Relaxed surfaces of HfRhAs (F-43m)

Miller indices refer to the conventional cell with roughly a = 6.1 Å. A slab's termination, or an adsorbate's site, needn't be the most stable one. Unless it was free, the lattice is the bulk crystal's, which may come from another functional.

A (111) slab (4 As, 4 Hf and 4 Rh atoms), relaxed in r2SCAN with the first 6 atoms held:
12
Lattice="4.2743 0 0 -2.1371 3.7016 0 0 0 27.2147" pbc="T T F"
As 2.137 1.234 10.99
Rh 0 0 11.862
Hf 0 2.468 12.735
As 0 0 14.48
Rh 0 2.468 15.352
Hf 2.137 1.234 16.225
As 0 2.468 7.795
Rh 2.137 1.234 8.41
Hf 0 0 9.234
As 0 2.468 17.969
Rh 2.137 1.234 18.858
Hf 0 0 19.678

A (110) slab (7 As, 7 Hf and 7 Rh atoms), relaxed in r2SCAN:
21
Lattice="4.2743 0 0 0 6.0447 0 0 0 27.8228" pbc="T T F"
As 0 3.099 7.442
Rh 2.137 1.417 7.592
Hf 0 5.966 7.568
Hf 2.137 3.006 9.572
As 2.137 6.029 9.642
Rh 0 4.585 9.682
Hf 0 0.031 11.789
Rh 2.137 1.525 11.763
As 0 3.034 11.775
As 2.137 0.014 13.911
Hf 2.137 3.032 13.911
Rh 0 4.55 13.911
Hf 0 0.031 16.033
As 0 3.034 16.048
Rh 2.137 1.525 16.059
Rh 0 4.585 18.141
As 2.137 6.029 18.181
Hf 2.137 3.006 18.251
Rh 2.137 1.417 20.231
Hf 0 5.966 20.254
As 0 3.099 20.38

A (100) slab (10 As, 10 Hf and 10 Rh atoms), relaxed in r2SCAN:
30
Lattice="6.0447 0 0 0 6.0447 0 0 0 30.1118" pbc="T T F"
Rh 1.511 4.534 7.837
As 3.102 0.079 8.93
As 5.965 2.943 8.93
Hf 5.994 0.051 9.057
Hf 3.073 2.972 9.057
Rh 1.511 1.511 10.559
Rh 4.534 4.534 10.559
Hf 3.023 0.001 12.023
As 6.042 0.003 12.04
As 3.025 3.02 12.04
Hf 6.044 3.021 12.023
Rh 4.534 1.511 13.541
Rh 1.511 4.534 13.54
Hf 0.002 0 15.056
As 3.022 0 15.056
As 0 3.022 15.056
Hf 3.02 3.022 15.056
Rh 1.511 1.511 16.572
Rh 4.534 4.534 16.571
As 3.025 3.025 18.071
Hf 6.044 3.024 18.089
Hf 3.023 6.044 18.089
As 6.042 6.042 18.071
Rh 4.534 1.511 19.552
Rh 1.511 4.534 19.553
Hf 3.073 3.073 21.055
Hf 5.994 5.994 21.055
As 5.965 3.102 21.182
As 3.102 5.965 21.182
Rh 1.511 1.511 22.275

A (331) slab (10 As, 10 Hf and 10 Rh atoms), relaxed in r2SCAN with the first 12 atoms held:
30
Lattice="4.2743 0 0 2.1371 9.3156 0 0 0 28.1742" pbc="T T F"
As 4.274 3.922 11.66
Rh 2.137 2.451 12.007
Hf 4.274 0.981 12.354
As 2.137 7.354 13.047
Rh 4.274 5.884 13.394
Hf 2.137 4.413 13.74
As 2.137 1.471 14.434
Rh 0 0 14.78
Hf 4.274 7.845 15.127
As 4.274 4.903 15.821
Rh 2.137 3.432 16.167
Hf 4.274 1.961 16.514
As 4.274 2.627 7.748
Rh 2.137 1.342 8.014
Hf 2.137 9.108 8.279
As 2.137 6.368 8.866
Rh 4.274 4.818 9.198
Hf 2.137 3.426 9.548
As 2.137 0.431 10.33
Rh 2.137 8.337 10.661
Hf 4.274 6.793 10.915
As 2.137 8.337 17.221
Rh 4.274 6.911 17.521
Hf 2.137 5.407 17.912
As 2.137 2.393 18.584
Rh 4.275 0.945 18.966
Hf 4.274 8.709 19.359
As 4.275 5.957 20.026
Rh 2.138 4.335 20.191
Hf 4.275 2.973 20.531

A (210) slab (20 As, 20 Hf and 20 Rh atoms), relaxed in r2SCAN:
60
Lattice="6.0447 0 0 0 13.5164 0 0 0 28.5164" pbc="T T F"
Rh 4.512 1.878 7.685
As 2.86 13.474 8.069
As 5.986 6.908 8.185
Hf 0.001 0.066 8.314
Hf 2.908 7.02 8.378
Rh 1.61 4.86 8.918
Rh 4.611 11.472 8.911
Hf 3.042 2.667 9.544
As 0.047 2.799 9.457
Hf 0.093 9.379 9.505
As 2.999 9.49 9.501
Rh 1.47 0.688 10.278
Rh 4.493 7.466 10.298
Hf 0.026 5.421 10.83
Hf 3.055 12.169 10.799
As 3.054 5.404 10.868
As 0.023 12.128 10.862
Rh 4.533 3.405 11.554
Rh 1.501 10.152 11.561
As 3.033 1.356 12.239
Hf 6.022 1.372 12.235
As 0.014 8.117 12.255
Hf 3.001 8.129 12.275
Rh 1.522 6.078 12.893
Rh 4.538 12.83 12.883
As 0.009 4.068 13.573
Hf 3.03 4.055 13.579
Hf 0.005 10.818 13.592
As 3.024 10.827 13.586
Rh 1.515 2.025 14.248
Rh 4.537 8.788 14.268
As 3.031 6.746 14.943
Hf 0.007 6.758 14.937
As 0.002 13.503 14.931
Hf 3.028 13.512 14.925
Rh 4.545 4.735 15.623
Rh 1.516 11.5 15.634
Hf 6.023 2.684 16.241
As 3.037 2.696 16.261
Hf 3 9.441 16.281
As 0.011 9.457 16.277
Rh 4.524 0.661 16.955
Rh 1.511 7.408 16.962
As 0.032 5.409 17.648
Hf 3.048 5.392 17.687
Hf 0.032 12.16 17.717
As 3.045 12.202 17.655
Rh 1.471 3.347 18.218
Rh 4.493 10.125 18.238
As 6.022 1.323 19.015
Hf 3.115 1.434 19.011
Hf 0.019 8.146 18.972
As 3.069 8.014 19.059
Rh 4.633 5.953 19.599
Rh 1.589 12.857 19.605
Hf 5.931 3.794 20.139
Hf 3.023 10.747 20.203
As 2.963 3.905 20.332
As 5.882 10.856 20.448
Rh 1.49 8.935 20.831

A (311) slab (18 As, 18 Hf and 18 Rh atoms), relaxed in r2SCAN with the first 24 atoms held:
54
Lattice="7.4033 0 0 2.4678 8.1846 0 0 0 31.403" pbc="T T F"
Hf 1.234 1.86 12.512
Hf 2.468 5.952 12.512
Rh 6.169 2.604 12.968
Rh 7.403 6.696 12.968
As 3.702 3.348 13.423
As 4.936 7.441 13.423
Hf 4.936 0.744 14.335
Hf 6.169 4.836 14.335
Rh 2.468 1.488 14.79
Rh 3.702 5.58 14.79
As 7.403 2.232 15.246
As 8.637 6.324 15.246
Hf 2.468 3.72 16.157
Hf 3.702 7.813 16.157
Rh 6.169 0.372 16.613
Rh 7.403 4.464 16.613
As 3.702 1.116 17.068
As 4.936 5.208 17.068
Hf 6.169 2.604 17.98
Hf 7.403 6.696 17.98
Rh 3.702 3.348 18.435
Rh 4.936 7.441 18.435
As 0 0 18.891
As 1.234 4.092 18.891
Rh 1.304 1.829 7.805
As 6.42 2.521 8.16
As 7.636 6.629 8.199
Hf 1.36 4.226 8.884
Hf 2.472 8.007 8.892
Rh 5.021 0.749 9.371
Rh 6.288 4.764 9.354
As 2.561 1.457 9.835
As 3.759 5.567 9.751
Hf 4.948 2.989 10.668
Hf 6.163 7.046 10.666
Rh 2.451 3.73 11.163
Rh 3.679 7.816 11.166
As 6.162 0.374 11.615
As 7.406 4.462 11.617
Hf 2.484 1.483 19.809
Hf 3.701 5.58 19.803
Rh 7.405 2.209 20.252
Rh 8.637 6.348 20.255
As 4.977 2.957 20.687
As 6.204 7.065 20.705
Hf 7.461 4.443 21.638
Hf 6.297 0.336 21.747
Rh 3.782 1.077 22.067
Rh 4.981 5.213 22.052
As 1.222 1.785 22.547
As 2.481 6.03 22.561
Hf 4.734 7.508 23.177
Hf 3.756 3.332 23.282
Rh 1.456 4.018 23.699

A (211) slab (10 As, 10 Hf and 10 Rh atoms), relaxed in r2SCAN with the first 9 atoms held:
30
Lattice="4.2743 0 0 0 10.4698 0 0 0 27.3388" pbc="T T F"
Hf 2.137 0 12.436
As 2.137 5.235 12.436
Rh 2.137 7.852 12.436
As 0 1.745 13.669
Rh 0 4.362 13.669
Hf 0 6.98 13.669
Rh 2.137 0.872 14.903
Hf 2.137 3.49 14.903
As 2.137 8.725 14.903
As 2.137 8.88 7.642
Rh 2.137 0.873 7.741
Hf 0 0.011 8.79
Rh 0 7.901 8.77
As 0 5.363 8.997
Hf 2.137 7.026 9.93
As 2.137 1.824 10.017
Rh 2.137 4.422 9.98
Rh 0 0.861 11.239
Hf 0 3.485 11.181
As 0 8.726 11.222
Rh 0 7.824 16.126
Hf 0 10.467 16.116
As 0 5.239 16.15
As 2.137 1.801 17.333
Rh 2.137 4.418 17.402
Hf 2.137 7.025 17.475
Rh 0 0.966 18.578
Hf 0 3.543 18.594
As 0 8.699 18.574
Hf 2.137 10.316 19.424
